Relaxed structures: I41/amd Sn(100) on P63/mmc V2AlC(0001)

3 cells of Sn(100) on 8 of V2AlC(0001), with [010] along [11-20]; the film is strained by +4.4% and −1.3% in the plane and −0.9% along its normal. The learned potential PET-MAD placed the film on the substrate, for up to three pairs of terminations. DFT then relaxed up to 6 Å on each side of the interface, with the rest of the substrate held and the rest of the film rigid, and the same atoms of each slab alone.

The interface (Al16C16Sn24V32), relaxed in r2SCAN+rVV10:
88
Lattice="5.7595 0 0 0 9.9757 0 0 0 35.84" pbc="T T F"
Al 0.002 1.667 6.874
Al 2.881 1.667 6.874
Al 1.441 4.161 6.874
Al 4.321 4.161 6.874
Al 0.002 6.655 6.874
Al 2.881 6.655 6.874
Al 1.441 9.149 6.874
Al 4.321 9.149 6.874
V 1.441 0.833 9.079
V 4.32 0.833 9.079
V 0.001 3.327 9.079
V 2.881 3.327 9.079
V 1.441 5.821 9.079
V 4.32 5.821 9.079
V 0.001 8.315 9.079
V 2.881 8.315 9.079
C 0 0.004 10.202
C 2.88 0.004 10.202
C 1.44 2.497 10.202
C 4.32 2.497 10.202
C 0 4.991 10.202
C 2.88 4.991 10.202
C 1.44 7.485 10.202
C 4.32 7.485 10.202
V 0 1.665 11.334
V 2.88 1.665 11.334
V 1.44 4.159 11.334
V 4.32 4.159 11.334
V 0 6.653 11.334
V 2.88 6.653 11.334
V 1.44 9.147 11.334
V 4.32 9.147 11.334
Al 1.44 0.831 13.483
Al 4.32 0.831 13.483
Al 0 3.325 13.483
Al 2.88 3.325 13.483
Al 1.44 5.819 13.483
Al 4.32 5.819 13.483
Al 0 8.313 13.483
Al 2.88 8.313 13.483
V 2.884 1.677 15.643
V 1.433 4.151 15.644
V 4.316 4.151 15.642
V 2.872 6.657 15.626
V 5.751 6.655 15.614
V 1.445 9.159 15.641
V 4.326 9.156 15.638
V 0.004 1.678 15.654
C 1.427 7.512 16.738
C 4.307 7.477 16.742
C 0.016 0.001 16.788
C 2.908 0.003 16.753
C 1.43 2.487 16.789
C 4.314 2.512 16.797
C 0.002 4.995 16.771
C 2.865 4.993 16.778
V 4.314 5.815 17.841
V 1.427 5.882 17.84
V 1.488 0.808 17.878
V 4.353 0.851 17.869
V 2.841 3.341 17.891
V 5.758 3.34 17.925
V 2.879 8.322 17.901
V 5.723 8.289 17.866
Sn 0.269 1.451 20.144
Sn 1.275 4.538 20.149
Sn 3.151 0.302 20.16
Sn 4.13 4.001 20.171
Sn 4.125 7.167 20.154
Sn 1.227 7.758 20.183
Sn 0.898 2.066 22.947
Sn 3.804 2.978 22.956
Sn 1.025 5.359 22.954
Sn 3.907 6.348 22.965
Sn 0.931 8.755 22.965
Sn 3.784 9.639 22.96
Sn 3.81 0.428 25.847
Sn 0.934 1.285 25.85
Sn 3.81 3.754 25.847
Sn 0.934 4.61 25.85
Sn 3.81 7.079 25.847
Sn 0.934 7.936 25.85
Sn 0.935 2.09 28.714
Sn 0.935 5.415 28.714
Sn 0.935 8.74 28.714
Sn 3.814 3.204 28.769
Sn 3.814 6.529 28.769
Sn 3.814 9.854 28.769

The strained slab of I41/amd Sn(100) alone (Sn24), relaxed in r2SCAN+rVV10:
24
Lattice="5.7595 0 0 0 9.9757 0 0 0 22.4" pbc="T T F"
Sn 3.808 0.229 6.822
Sn 0.929 1.625 6.81
Sn 3.809 3.555 6.821
Sn 0.93 4.951 6.809
Sn 3.809 6.88 6.822
Sn 0.929 8.276 6.809
Sn 0.929 1.848 9.701
Sn 3.809 3.209 9.709
Sn 0.929 5.173 9.701
Sn 3.809 6.534 9.709
Sn 0.929 8.499 9.701
Sn 3.809 9.859 9.709
Sn 3.809 0.453 12.642
Sn 0.932 1.31 12.644
Sn 3.809 3.778 12.642
Sn 0.932 4.635 12.644
Sn 3.809 7.103 12.642
Sn 0.932 7.96 12.644
Sn 0.934 2.114 15.509
Sn 0.934 5.439 15.509
Sn 0.934 8.764 15.509
Sn 3.812 3.228 15.564
Sn 3.812 6.553 15.564
Sn 3.812 9.879 15.564
